Relaxed point defects in Bi3SbTe6 (P21/m)

Each is one defect in a periodic cell, named by the atoms that it adds and removes. Nearby atoms may have rearranged, and its site needn't be the most stable one. Unless it was free, the lattice is the bulk crystal's, which may come from another functional.

One Bi vacancy (Bi17Sb6Te36, charge +1), relaxed in r2SCAN+rVV10:
59
Lattice="13.0187 0 -0.0185 0 13.0211 0 -4.3224 0 12.6018" pbc="T T T"
Sb 10.424 5.402 0.335
Sb 10.548 9.917 0.343
Sb 10.535 1.138 0.454
Te 4.7 1.12 0.941
Te 4.711 5.456 0.912
Te 4.722 9.807 0.891
Te 12.147 3.344 1.458
Te 12.209 7.708 1.544
Te 12.196 12.001 1.546
Bi 6.907 3.247 1.813
Bi 6.894 7.642 1.776
Bi 6.87 11.994 1.801
Te 8.891 5.468 2.706
Te 8.909 9.799 2.682
Te 8.903 1.119 2.775
Te 2.018 1.043 3.31
Te 2.007 5.343 3.359
Te 2.033 9.717 3.359
Bi -0.808 9.409 4.047
Bi -0.802 5.129 4.248
Te -0.499 0.76 4.55
Te 5.707 3.182 4.88
Te 5.67 7.541 4.859
Te 5.519 11.867 4.917
Bi 2.653 7.521 5.547
Bi 2.619 11.92 5.504
Bi 2.732 3.223 5.579
Te -0.44 7.43 6.21
Te -0.358 2.978 6.302
Te 9.163 0.946 6.419
Te 9.149 5.322 6.351
Te 9.161 9.781 6.381
Bi 6.102 5.375 7.076
Bi 6.045 9.667 7.138
Bi 6.071 1.029 7.157
Te 3.061 1.055 7.823
Te 3.066 5.374 7.768
Te 3.036 9.712 7.756
Bi 9.542 7.521 8.33
Bi 9.502 3.135 8.405
Bi 9.398 11.836 8.534
Te 6.693 3.207 9.296
Te 6.735 7.522 9.296
Te 6.574 11.863 9.332
Te -0.227 11.98 9.804
Te -0.221 3.321 9.934
Te -0.172 7.632 9.887
Bi 1.726 1.091 10.793
Bi 1.82 9.796 10.819
Bi 1.828 5.465 10.86
Te -3.481 5.449 11.133
Te -3.481 9.726 11.133
Te -3.511 1.085 11.158
Te 4.023 3.313 11.741
Te 3.957 7.65 11.681
Te 3.934 12.002 11.76
Sb -1.742 7.535 12.25
Sb -1.822 11.882 12.201
Sb -1.851 3.251 12.273

One Bi vacancy (Bi17Sb6Te36, charge +3), loosely relaxed in r2SCAN+rVV10:
59
Lattice="13.0187 0 -0.0185 0 13.0211 0 -4.3224 0 12.6018" pbc="T T T"
Sb 10.319 5.195 0.145
Sb 10.596 1.114 0.276
Sb 10.638 9.965 0.353
Te 4.739 5.458 0.922
Te 4.677 9.799 0.994
Te 12.108 3.297 1.5
Te 12.186 12.063 1.575
Bi 6.774 7.639 1.734
Bi 6.978 11.957 1.741
Bi 6.989 3.313 1.822
Te -0.546 7.976 1.812
Te 8.948 1.116 2.641
Te 8.886 5.424 2.625
Te 8.885 9.871 2.635
Te 1.449 9.555 3
Te 1.903 0.998 3.309
Te 1.99 5.422 3.298
Bi -0.783 5.429 4.321
Bi -0.843 1.092 4.493
Bi -1.106 9.85 4.629
Te 5.739 3.213 4.764
Te 5.675 7.591 4.824
Te 5.696 11.876 4.848
Bi 2.707 3.189 5.413
Bi 2.682 7.511 5.509
Bi 2.717 11.979 5.602
Te 9.171 1.035 6.303
Te 9.164 5.359 6.254
Te 9.075 9.742 6.299
Te -0.289 3.319 6.406
Te -0.384 7.572 6.373
Te -0.331 11.994 6.547
Bi 6.08 1.027 7.012
Bi 6.102 5.404 7.011
Bi 5.981 9.718 7.128
Te 3.063 5.387 7.639
Te 3.06 1.016 7.659
Te 3.019 9.72 7.786
Bi 9.551 7.521 8.238
Bi 9.581 3.21 8.297
Bi 9.532 11.888 8.323
Te 6.76 3.234 9.196
Te 6.746 7.519 9.244
Te 6.709 11.906 9.232
Te -0.217 7.654 9.95
Te -0.275 3.079 10.323
Te -0.251 12.183 10.307
Bi 1.773 5.464 10.846
Bi 1.78 9.805 10.907
Te -3.748 1.062 11.097
Te -3.526 5.422 11.122
Te -3.491 9.762 11.125
Te 1.507 1.06 11.351
Te 4.11 3.35 11.622
Te 3.887 7.623 11.635
Te 4.015 11.962 11.67
Sb -1.773 7.542 12.319
Sb -2.29 3.191 12.444
Sb -2.232 11.933 12.485

One Bi vacancy (Bi17Sb6Te36, charge -1), relaxed in r2SCAN+rVV10:
59
Lattice="13.0187 0 -0.0185 0 13.0211 0 -4.3224 0 12.6018" pbc="T T T"
Sb 10.594 5.614 0.212
Sb 10.699 9.941 0.306
Sb 10.56 1.16 0.43
Te 4.723 5.485 0.863
Te 4.648 1.184 0.994
Te 4.702 9.837 0.951
Te 12.206 3.439 1.32
Te 12.202 7.685 1.487
Te 12.184 12.025 1.633
Bi 6.932 7.65 1.724
Bi 6.917 3.312 1.796
Bi 6.925 12.033 1.804
Te 8.981 5.512 2.587
Te 8.922 9.836 2.575
Te 8.948 1.167 2.765
Te 2.118 5.407 3.347
Te 1.904 9.832 3.389
Te 1.64 1.288 3.51
Bi -0.711 5.077 4.088
Bi -0.898 9.731 4.448
Te 5.66 7.589 4.797
Te 5.573 11.965 4.827
Te 5.707 3.238 4.905
Te -0.326 2.273 5.262
Bi 2.604 7.617 5.516
Bi 2.743 3.285 5.627
Bi 2.455 11.949 5.649
Te -0.416 7.343 6.224
Te 9.2 5.264 6.341
Te 9.123 9.728 6.253
Te 9.179 1.091 6.421
Te -0.483 11.802 6.419
Bi 6.049 9.773 7.014
Bi 6.1 1.023 7.088
Bi 6.117 5.453 7.057
Te 3.118 5.511 7.78
Te 3.065 9.791 7.777
Te 3.063 1.093 7.856
Bi 9.593 7.505 8.262
Bi 9.574 11.833 8.328
Bi 9.386 3.178 8.53
Te 6.776 7.617 9.224
Te 6.56 3.258 9.283
Te 6.734 11.88 9.261
Te -0.251 3.29 9.76
Te -0.22 7.702 9.91
Te -0.275 12 9.976
Bi 1.791 5.483 10.79
Bi 1.744 1.144 10.862
Bi 1.777 9.854 10.862
Te -3.476 5.498 11.041
Te -3.495 9.773 11.105
Te -3.528 1.067 11.158
Te 3.918 7.656 11.597
Te 3.906 3.3 11.719
Te 3.957 12.045 11.681
Sb -1.807 3.23 12.154
Sb -1.818 7.587 12.264
Sb -1.878 11.871 12.33

One Bi vacancy (Bi17Sb6Te36, charge -3), relaxed in r2SCAN+rVV10:
59
Lattice="13.0187 0 -0.0185 0 13.0211 0 -4.3224 0 12.6018" pbc="T T T"
Sb 10.368 9.922 0.236
Sb 10.452 1.164 0.332
Sb 10.345 5.395 0.26
Te 4.703 5.428 0.853
Te 4.725 9.759 0.865
Te 4.631 1.086 1.065
Te 12.131 3.273 1.47
Te 12.124 7.634 1.51
Te 12.122 11.981 1.459
Bi 6.797 3.18 1.637
Bi 6.818 11.992 1.646
Bi 6.934 7.585 1.75
Te 8.871 9.793 2.647
Te 8.832 1.087 2.657
Te 8.858 5.382 2.678
Te 1.919 1.116 3.318
Te 2.059 5.456 3.314
Te 2.063 9.808 3.322
Bi -0.773 5.541 4.094
Bi -0.772 9.796 4.097
Bi -0.875 1.15 4.261
Te 5.684 3.256 4.842
Te 5.679 11.925 4.846
Te 5.692 7.582 4.852
Bi 2.657 3.213 5.548
Bi 2.65 7.621 5.498
Bi 2.649 12.024 5.556
Te -0.421 3.341 6.223
Te -0.41 7.643 6.202
Te -0.428 11.947 6.241
Te 9.158 1.042 6.366
Te 9.147 5.4 6.377
Te 9.144 9.705 6.372
Bi 6.026 1.074 7.075
Bi 6.083 5.388 7.08
Bi 6.088 9.774 7.071
Te 3.042 5.437 7.742
Te 3.046 9.802 7.744
Te 3.043 1.114 7.79
Bi 9.615 3.198 8.388
Bi 9.61 11.88 8.381
Bi 9.471 7.534 8.474
Te 6.757 3.227 9.273
Te 6.643 7.581 9.281
Te 6.755 11.923 9.264
Te -0.035 3.07 9.922
Te -0.255 7.588 9.944
Te -0.045 12.099 9.955
Bi 1.727 5.339 10.738
Bi 1.738 9.842 10.749
Te -3.418 1.038 11.096
Te -3.502 5.371 11.119
Te -3.485 9.743 11.123
Te 4.031 3.26 11.663
Te 3.985 7.587 11.699
Te 4 11.958 11.658
Sb -1.636 3.109 12.203
Sb -1.677 11.89 12.203
Sb -1.934 7.505 12.283

One Bi vacancy (Bi17Sb6Te36, charge +2, atomic moments summing to 0.6 μB), relaxed in r2SCAN+rVV10:
59
Lattice="13.0187 0 -0.0185 0 13.0211 0 -4.3224 0 12.6018" pbc="T T T"
Sb 10.383 5.403 0.325
Sb 10.524 9.918 0.331
Sb 10.521 1.138 0.408
Te 4.711 1.137 0.94
Te 4.726 5.451 0.909
Te 4.717 9.808 0.905
Te 12.153 3.345 1.415
Te 12.205 7.71 1.53
Te 12.2 12.011 1.492
Bi 6.91 3.256 1.848
Bi 6.902 7.639 1.789
Bi 6.883 11.999 1.802
Te 8.905 5.474 2.734
Te 8.916 9.807 2.692
Te 8.934 1.113 2.771
Te 2.038 1.044 3.311
Te 2.051 5.334 3.343
Te 2.07 9.717 3.353
Bi -0.78 9.436 4.001
Bi -0.759 5.211 4.181
Te -0.516 0.876 4.423
Te 5.687 3.167 4.914
Te 5.675 7.518 4.869
Te 5.559 11.863 4.931
Bi 2.662 7.509 5.537
Bi 2.716 3.211 5.595
Bi 2.693 11.863 5.551
Te -0.424 3.034 6.227
Te -0.451 7.452 6.183
Te 9.133 0.951 6.43
Te 9.124 5.326 6.371
Te 9.157 9.762 6.391
Bi 6.084 5.362 7.103
Bi 6.06 9.637 7.146
Bi 6.058 1.024 7.201
Te 3.027 1.038 7.826
Te 3.034 5.366 7.769
Te 3.033 9.698 7.761
Bi 9.48 3.131 8.417
Bi 9.521 7.507 8.355
Bi 9.38 11.827 8.536
Te 6.674 3.197 9.328
Te 6.716 7.513 9.323
Te 6.562 11.833 9.351
Te -0.224 11.973 9.813
Te -0.206 3.321 9.888
Te -0.184 7.629 9.906
Bi 1.717 1.084 10.789
Bi 1.798 9.79 10.839
Bi 1.829 5.467 10.85
Te -3.491 1.087 11.16
Te -3.481 5.437 11.154
Te -3.466 9.729 11.157
Te 3.953 7.65 11.694
Te 4.013 3.321 11.774
Te 3.933 12.002 11.761
Sb -1.803 3.24 12.242
Sb -1.807 11.879 12.218
Sb -1.743 7.523 12.278

One Sb vacancy (Bi18Sb5Te36, charge +1), loosely relaxed in r2SCAN+rVV10:
59
Lattice="13.0187 0 -0.0185 0 13.0211 0 -4.3224 0 12.6018" pbc="T T T"
Sb 10.724 5.604 0.326
Sb 10.544 10.017 0.29
Te 4.761 1.138 0.885
Te 4.641 5.499 0.976
Te 4.781 9.8 0.966
Te 12.235 7.802 1.272
Te 12.356 11.832 1.585
Te -0.26 3.679 1.684
Bi 6.955 7.65 1.787
Bi 6.889 3.302 1.862
Bi 6.883 11.952 1.85
Te 9.014 5.469 2.614
Te 8.964 9.824 2.671
Te 8.844 1.189 3.062
Te 1.522 5.33 3.066
Te 2.117 1.059 3.313
Te 2.162 9.565 3.442
Bi -0.77 1.085 3.978
Bi -0.713 9.842 4.01
Bi -1.114 5.521 4.541
Te 5.525 3.302 4.834
Te 5.594 11.809 4.828
Te 5.556 7.502 4.86
Bi 2.547 3.194 5.526
Bi 2.581 11.896 5.483
Bi 2.593 7.645 5.812
Te 9 0.965 5.906
Te -0.507 11.985 6.095
Te -0.526 3.151 6.22
Te 9.015 5.395 6.23
Te 9.125 9.673 6.343
Te -0.488 7.701 6.386
Bi 5.99 1.034 6.929
Bi 6.097 9.661 7.043
Bi 5.953 5.378 7.152
Te 2.981 1.063 7.67
Te 3.052 9.776 7.802
Te 3.024 5.288 7.905
Bi 9.486 3.169 8.12
Bi 9.565 7.456 8.297
Bi 9.422 11.691 8.481
Te 6.754 3.124 9.183
Te 6.579 11.922 9.172
Te 6.753 7.533 9.295
Te -0.149 3.319 9.85
Te -0.083 7.631 9.922
Te -0.214 11.945 9.91
Bi 1.83 1.152 10.836
Bi 1.913 5.384 10.924
Te -3.548 9.869 10.947
Bi 1.861 9.887 10.922
Te -3.412 5.325 10.977
Te -3.553 1.089 11.182
Te 4.041 7.612 11.723
Te 3.983 3.194 11.813
Te 3.983 12.086 11.791
Sb -1.771 3.152 12.179
Sb -1.685 7.39 12.189
Sb -1.906 11.927 12.22

One Sb vacancy (Bi18Sb5Te36, charge +3), loosely relaxed in r2SCAN+rVV10:
59
Lattice="13.0187 0 -0.0185 0 13.0211 0 -4.3224 0 12.6018" pbc="T T T"
Sb 10.667 5.57 0.32
Sb 10.611 9.807 0.396
Te 4.774 1.169 0.814
Te 4.681 5.538 0.98
Te 4.797 9.894 1.024
Te 12.2 7.672 1.464
Te -0.296 3.652 1.696
Bi 6.898 3.334 1.829
Bi 6.937 7.695 1.819
Te -0.262 11.547 1.789
Bi 6.926 12.025 1.827
Te 8.972 5.487 2.627
Te 8.948 9.883 2.715
Te 8.92 1.268 3.044
Te 1.536 5.299 3.033
Te 1.582 9.87 3.092
Te 2.176 1.071 3.303
Bi -0.718 1.056 3.966
Bi -1.13 5.442 4.473
Bi -1.096 9.677 4.536
Te 5.527 3.314 4.782
Te 5.487 7.546 4.812
Te 5.528 11.809 4.773
Bi 2.567 3.211 5.423
Bi 2.54 11.942 5.474
Te 8.935 0.878 5.852
Bi 2.605 7.565 5.921
Te -0.536 3.096 6.171
Te 9.036 5.377 6.231
Te -0.537 12.052 6.203
Te 9.104 9.569 6.347
Te -0.478 7.518 6.523
Bi 5.953 1.026 6.878
Bi 6.045 9.69 7.024
Bi 6.007 5.398 7.077
Te 2.941 1.086 7.606
Te 3.016 5.367 7.827
Te 3.044 9.773 7.806
Bi 9.465 3.043 7.995
Bi 9.546 7.369 8.399
Bi 9.48 11.619 8.42
Te 6.74 3.147 9.11
Te 6.642 11.937 9.123
Te 6.709 7.539 9.266
Te -0.09 3.387 9.805
Te -0.103 11.96 9.838
Te -0.081 7.691 10.018
Bi 1.932 1.166 10.816
Bi 1.869 5.434 10.96
Te -3.5 9.864 10.955
Bi 1.902 9.937 10.985
Te -3.492 1.105 11.11
Te -3.417 5.417 11.056
Te 4.019 3.24 11.79
Te 4.148 7.685 11.792
Te 4.051 12.102 11.778
Sb -1.727 3.173 12.105
Sb -1.779 11.975 12.115
Sb -1.747 7.474 12.245

One Sb vacancy (Bi18Sb5Te36, charge -1), relaxed in r2SCAN+rVV10:
59
Lattice="13.0187 0 -0.0185 0 13.0211 0 -4.3224 0 12.6018" pbc="T T T"
Sb 10.633 9.967 0.313
Sb 10.757 5.554 0.407
Te 4.759 1.103 0.888
Te 4.649 5.464 0.939
Te 4.732 9.779 0.901
Te 12.214 7.748 1.447
Te 12.315 11.858 1.627
Bi 6.909 7.623 1.733
Bi 7.023 3.183 1.773
Te -0.378 3.651 1.822
Bi 7.075 12.076 1.756
Te 9.052 1.159 2.427
Te 8.963 5.441 2.641
Te 8.942 9.801 2.624
Te 1.518 5.326 3.074
Te 1.991 1.049 3.291
Te 2.11 9.59 3.402
Bi -0.878 1.094 4.145
Bi -0.748 9.881 4.083
Bi -1.137 5.54 4.594
Te 5.614 3.242 4.792
Te 5.569 7.523 4.811
Te 5.661 11.875 4.759
Bi 2.659 11.912 5.439
Bi 2.609 3.186 5.493
Bi 2.605 7.644 5.753
Te -0.427 11.988 6.188
Te 9.126 1.018 6.284
Te -0.449 3.204 6.289
Te 9.156 9.726 6.342
Te 9.111 5.365 6.358
Te -0.444 7.742 6.407
Bi 6.074 1.048 6.962
Bi 6.131 9.713 6.977
Bi 6.006 5.371 7.07
Te 3.019 1.059 7.646
Te 3.05 5.303 7.834
Te 3.079 9.772 7.754
Bi 9.486 3.118 8.374
Bi 9.544 7.532 8.396
Bi 9.462 11.873 8.404
Te 6.659 3.162 9.211
Te 6.683 7.556 9.232
Te 6.617 11.893 9.185
Te -0.229 3.283 9.877
Te -0.279 7.594 9.916
Te -0.266 11.924 9.903
Bi 1.804 1.114 10.827
Bi 1.824 5.4 10.88
Bi 1.783 9.798 10.856
Te -3.478 5.388 11.114
Te -3.552 9.764 11.066
Te -3.586 1.091 11.192
Te 3.912 3.262 11.63
Te 3.929 11.949 11.593
Te 3.985 7.581 11.677
Sb -1.79 3.197 12.227
Sb -1.928 11.865 12.217
Sb -1.737 7.513 12.314

One Sb vacancy (Bi18Sb5Te36, charge -3), relaxed in r2SCAN+rVV10:
59
Lattice="13.0187 0 -0.0185 0 13.0211 0 -4.3224 0 12.6018" pbc="T T T"
Sb 10.69 5.394 0.376
Sb 10.623 9.928 0.373
Te 4.699 1.084 0.935
Te 4.675 5.442 0.876
Te 4.667 9.719 0.877
Te 12.21 7.647 1.449
Te 12.314 3.405 1.602
Te 12.289 11.846 1.609
Bi 6.887 7.581 1.712
Bi 6.989 3.152 1.791
Bi 6.96 12.014 1.796
Te 8.931 1.063 2.461
Te 8.945 5.409 2.642
Te 8.911 9.764 2.652
Te 1.959 1.117 3.321
Te 2.148 5.52 3.441
Te 2.135 9.744 3.442
Bi -0.91 1.144 4.092
Bi -0.718 5.43 4.096
Bi -0.73 9.855 4.118
Te 5.628 3.247 4.845
Te 5.642 7.586 4.827
Te 5.618 11.937 4.848
Bi 2.615 3.261 5.566
Bi 2.609 11.972 5.574
Bi 2.617 7.622 5.664
Te -0.469 3.278 6.189
Te -0.476 12.008 6.189
Te 9.092 1.054 6.291
Te 9.134 5.372 6.314
Te -0.426 7.629 6.252
Te 9.146 9.757 6.314
Bi 6.043 1.083 7.065
Bi 6.083 5.419 7.058
Bi 6.09 9.76 7.051
Te 3.029 1.111 7.801
Te 3.082 5.382 7.818
Te 3.093 9.863 7.832
Bi 9.564 7.55 8.321
Bi 9.492 3.188 8.36
Bi 9.503 11.912 8.371
Te 6.685 3.245 9.257
Te 6.726 7.579 9.253
Te 6.687 11.917 9.254
Te -0.284 7.566 9.845
Te -0.276 3.243 9.919
Te -0.262 11.926 9.903
Bi 1.814 5.379 10.825
Bi 1.801 9.78 10.824
Bi 1.762 1.092 10.852
Te -3.512 5.378 11.073
Te -3.533 9.74 11.057
Te -3.605 1.049 11.167
Te 3.892 3.242 11.645
Te 3.923 7.584 11.637
Te 3.895 11.914 11.656
Sb -1.912 11.847 12.23
Sb -1.924 3.186 12.258
Sb -1.747 7.516 12.258

One Sb vacancy (Bi18Sb5Te36, charge -5), relaxed in r2SCAN+rVV10:
59
Lattice="13.0187 0 -0.0185 0 13.0211 0 -4.3224 0 12.6018" pbc="T T T"
Sb 10.499 9.951 0.322
Sb 10.744 5.395 0.373
Te 4.69 1.102 0.919
Te 4.678 5.393 0.863
Te 4.733 9.672 0.933
Te 12.245 7.574 1.493
Te 12.447 3.317 1.561
Te 12.219 11.824 1.573
Bi 6.884 7.564 1.739
Bi 7.028 3.162 1.83
Bi 6.911 12.054 1.776
Te 8.915 1.045 2.553
Te 8.896 9.715 2.637
Te 9.033 5.343 2.665
Te 2.014 1.072 3.337
Te 2.228 5.525 3.447
Te 2.084 9.754 3.435
Bi -0.879 1.149 4
Bi -0.658 5.407 3.957
Bi -0.8 9.855 4.102
Te 5.615 7.654 4.811
Te 5.578 12.061 4.799
Te 5.641 3.3 4.851
Bi 2.605 3.272 5.587
Bi 2.575 11.988 5.58
Bi 2.563 7.647 5.674
Te -0.475 3.267 6.124
Te -0.476 7.591 6.188
Te -0.503 12.018 6.174
Te 9.096 9.861 6.28
Te 9.131 1.166 6.402
Te 9.134 5.419 6.386
Bi 6.087 5.47 7.023
Bi 6.069 9.845 6.995
Bi 6.079 1.132 7.066
Te 3.039 1.109 7.812
Te 3.064 5.39 7.804
Te 3.079 9.858 7.865
Bi 9.475 7.593 8.39
Bi 9.541 11.931 8.369
Bi 9.483 3.261 8.555
Te 6.619 7.708 9.172
Te 6.715 11.962 9.243
Te 6.637 3.32 9.277
Te -0.266 3.153 9.949
Te -0.242 7.532 9.856
Te -0.22 11.834 9.946
Bi 1.791 5.304 10.835
Bi 1.793 1.035 10.878
Te -3.63 5.634 10.887
Bi 1.855 9.706 10.865
Te -3.539 1.037 11.118
Te -3.503 9.738 11.064
Te 3.897 3.181 11.679
Te 3.98 7.47 11.681
Te 3.982 11.872 11.688
Sb -1.801 7.423 12.211
Sb -1.972 3.089 12.264
Sb -1.89 11.731 12.256

One Sb vacancy (Bi18Sb5Te36, charge +2, atomic moments summing to 0.6 μB), loosely relaxed in r2SCAN+rVV10:
59
Lattice="13.0187 0 -0.0185 0 13.0211 0 -4.3224 0 12.6018" pbc="T T T"
Sb 10.661 5.563 0.355
Sb 10.619 9.782 0.381
Te 4.772 1.143 0.828
Te 4.679 5.502 0.964
Te 4.724 9.825 0.971
Te 12.189 7.662 1.513
Te -0.322 3.662 1.738
Bi 6.962 3.256 1.775
Bi 6.905 7.655 1.788
Te -0.318 11.578 1.794
Bi 6.958 12.042 1.797
Te 8.953 5.456 2.647
Te 8.958 1.159 2.686
Te 8.939 9.849 2.684
Te 1.533 5.315 3.049
Te 1.556 9.905 3.053
Te 2.127 1.086 3.297
Bi -0.763 1.076 4.026
Bi -1.138 5.443 4.515
Bi -1.113 9.695 4.525
Te 5.603 3.268 4.771
Te 5.506 7.539 4.805
Te 5.585 11.838 4.767
Bi 2.621 3.206 5.431
Bi 2.592 11.958 5.451
Bi 2.628 7.543 5.906
Te 9.072 0.974 6.101
Te -0.472 3.117 6.216
Te -0.49 12.045 6.213
Te 9.096 5.37 6.31
Te 9.111 9.65 6.34
Te -0.463 7.558 6.523
Bi 6.052 1.034 6.905
Bi 6.057 9.701 7.016
Bi 6.061 5.383 7.05
Te 3.002 1.081 7.602
Te 3.061 5.363 7.823
Te 3.049 9.766 7.783
Bi 9.483 3.08 8.226
Bi 9.454 11.846 8.307
Bi 9.568 7.466 8.417
Te 6.685 3.162 9.153
Te 6.703 7.542 9.236
Te 6.633 11.915 9.153
Te -0.126 3.368 9.827
Te -0.134 11.941 9.826
Te -0.183 7.663 10.001
Bi 1.894 1.14 10.811
Bi 1.823 5.436 10.948
Bi 1.842 9.88 10.95
Te -3.5 9.795 11.005
Te -3.516 1.094 11.128
Te -3.452 5.424 11.07
Te 3.98 3.271 11.687
Te 4.003 12.033 11.709
Te 4.129 7.66 11.775
Sb -1.757 3.208 12.136
Sb -1.804 11.908 12.104
Sb -1.799 7.557 12.29

One Sb vacancy (Bi18Sb5Te36, charge -2, atomic moments summing to 0.6 μB), relaxed in r2SCAN+rVV10:
59
Lattice="13.0187 0 -0.0185 0 13.0211 0 -4.3224 0 12.6018" pbc="T T T"
Sb 10.708 5.41 0.372
Sb 10.63 9.912 0.366
Te 4.712 1.086 0.927
Te 4.669 5.444 0.899
Te 4.691 9.738 0.89
Te 12.229 7.647 1.458
Te 12.307 3.402 1.618
Te 12.265 11.859 1.613
Bi 6.901 7.592 1.719
Bi 6.958 3.194 1.795
Bi 6.953 12.003 1.779
Te 8.958 1.091 2.481
Te 8.95 5.422 2.632
Te 8.92 9.767 2.649
Te 1.978 1.116 3.323
Te 2.088 5.519 3.422
Te 2.13 9.739 3.432
Bi -0.882 1.137 4.119
Bi -0.731 9.864 4.116
Bi -0.763 5.45 4.163
Te 5.619 3.255 4.835
Te 5.635 7.58 4.83
Te 5.619 11.906 4.826
Bi 2.612 3.263 5.564
Bi 2.616 11.969 5.559
Bi 2.615 7.624 5.657
Te 9.086 1.04 6.243
Te -0.462 3.267 6.216
Te -0.462 12.004 6.2
Te 9.121 5.389 6.302
Te -0.424 7.647 6.272
Te 9.141 9.755 6.321
Bi 6.034 1.068 7.027
Bi 6.066 5.42 7.06
Bi 6.087 9.749 7.051
Te 3.035 1.103 7.788
Te 3.072 5.381 7.823
Te 3.088 9.853 7.826
Bi 9.489 3.187 8.316
Bi 9.564 7.549 8.322
Bi 9.5 11.909 8.365
Te 6.688 3.209 9.228
Te 6.685 11.922 9.239
Te 6.729 7.572 9.252
Te -0.264 3.234 9.911
Te -0.259 7.56 9.868
Te -0.27 11.926 9.913
Bi 1.767 1.084 10.845
Bi 1.82 5.367 10.845
Bi 1.8 9.779 10.828
Te -3.513 5.377 11.072
Te -3.54 9.748 11.056
Te -3.607 1.053 11.161
Te 3.93 7.579 11.641
Te 3.911 3.219 11.68
Te 3.924 11.927 11.669
Sb -1.915 3.187 12.241
Sb -1.934 11.865 12.237
Sb -1.758 7.519 12.258

One Te vacancy (Bi18Sb6Te35, charge +2), relaxed in r2SCAN+rVV10:
59
Lattice="13.0187 0 -0.0185 0 13.0211 0 -4.3224 0 12.6018" pbc="T T T"
Sb 10.623 5.482 0.223
Sb 10.589 9.915 0.249
Te 4.624 1.088 0.902
Te 4.82 5.388 1.036
Te 4.832 9.768 1.024
Te 12.237 3.256 1.39
Te 12.191 12.046 1.424
Te 12.167 7.648 1.465
Bi 6.782 3.285 1.731
Bi 6.768 11.881 1.727
Bi 7.12 7.588 1.835
Te 9.005 5.312 2.591
Te 8.976 9.875 2.62
Te 1.962 1.115 3.372
Te 1.996 5.454 3.389
Te 1.988 9.774 3.384
Bi -0.88 1.143 4.204
Bi -0.806 5.521 4.319
Bi -0.812 9.779 4.327
Te 5.609 3.267 4.913
Te 5.604 11.905 4.917
Te 5.661 7.576 4.951
Bi 2.619 3.254 5.575
Bi 2.64 7.606 5.562
Bi 2.612 11.962 5.573
Te 8.992 1.055 6.082
Te -0.483 3.273 6.279
Te 9.02 5.423 6.251
Te 9.035 9.688 6.264
Te -0.495 12.019 6.273
Te -0.427 7.636 6.365
Bi 6 1.077 7.101
Bi 5.979 5.438 7.143
Bi 6.007 9.749 7.15
Te 2.998 1.09 7.801
Te 2.97 5.439 7.817
Te 2.985 9.785 7.813
Bi 9.545 3.196 8.12
Bi 9.533 11.922 8.126
Bi 9.503 7.536 8.317
Te 6.803 3.189 9.331
Te 6.722 7.571 9.326
Te 6.785 11.947 9.307
Te -0.244 3.323 9.957
Te -0.257 11.861 9.967
Te -0.262 7.588 10.081
Bi 1.753 1.097 10.822
Bi 1.837 5.429 10.84
Bi 1.843 9.76 10.806
Te -3.227 1.008 11.017
Te -3.576 5.384 11.042
Te -3.587 9.72 11.036
Te 3.921 3.188 11.715
Te 3.999 7.588 11.706
Te 3.921 11.98 11.718
Sb 7.128 1.195 12.123
Sb -2.149 7.537 12.265
Sb -1.829 11.715 12.347
Sb -1.793 3.293 12.351

One Te vacancy (Bi18Sb6Te35, charge -2), relaxed in r2SCAN+rVV10:
59
Lattice="13.0187 0 -0.0185 0 13.0211 0 -4.3224 0 12.6018" pbc="T T T"
Sb 10.581 5.453 0.295
Sb 10.509 1.084 0.418
Sb 10.448 9.788 0.422
Te 4.604 1.074 0.837
Te 4.625 5.449 0.841
Te 4.593 9.706 0.945
Te 12.228 7.596 1.429
Te 12.189 3.309 1.531
Te 12.189 11.919 1.51
Bi 6.909 3.013 1.725
Bi 6.927 7.584 1.808
Bi 8.342 0.295 2.337
Te 8.901 5.324 2.597
Te 8.876 9.685 2.755
Te 1.949 1.063 3.317
Te 2.006 5.443 3.332
Te 1.935 9.755 3.338
Bi -0.862 1.061 4.246
Bi -0.836 5.424 4.166
Bi -0.905 9.754 4.247
Te 5.608 3.244 4.731
Te 5.607 11.886 4.717
Te 5.608 7.591 4.787
Bi 2.619 3.233 5.49
Bi 2.603 7.604 5.529
Bi 2.662 11.902 5.526
Te 9.066 1.025 6.108
Te -0.452 3.256 6.235
Te 9.081 5.406 6.26
Te -0.461 7.568 6.261
Te 9.091 9.706 6.311
Te -0.455 11.928 6.26
Bi 6.028 1.011 6.913
Bi 6.026 5.398 7.018
Bi 6.013 9.802 6.996
Te 3.033 1.073 7.734
Te 3.021 5.399 7.735
Te 3.02 9.768 7.778
Bi 9.466 3.216 8.271
Bi 9.461 11.877 8.296
Bi 9.461 7.483 8.393
Te 6.665 3.201 9.151
Te 6.633 7.559 9.2
Te 6.646 11.955 9.184
Te -0.196 3.259 9.906
Te -0.133 7.676 9.921
Te -0.197 11.913 9.908
Bi 1.787 1.087 10.841
Bi 1.832 5.408 10.847
Te -3.432 5.366 10.932
Te -3.517 9.76 10.992
Bi 1.76 9.786 10.995
Te -3.477 1.046 11.071
Te 3.983 3.227 11.63
Te 3.986 7.598 11.695
Sb -1.894 11.832 12.188
Te 3.864 12.086 12.246
Sb -1.755 3.115 12.287
Sb -1.672 7.533 12.32
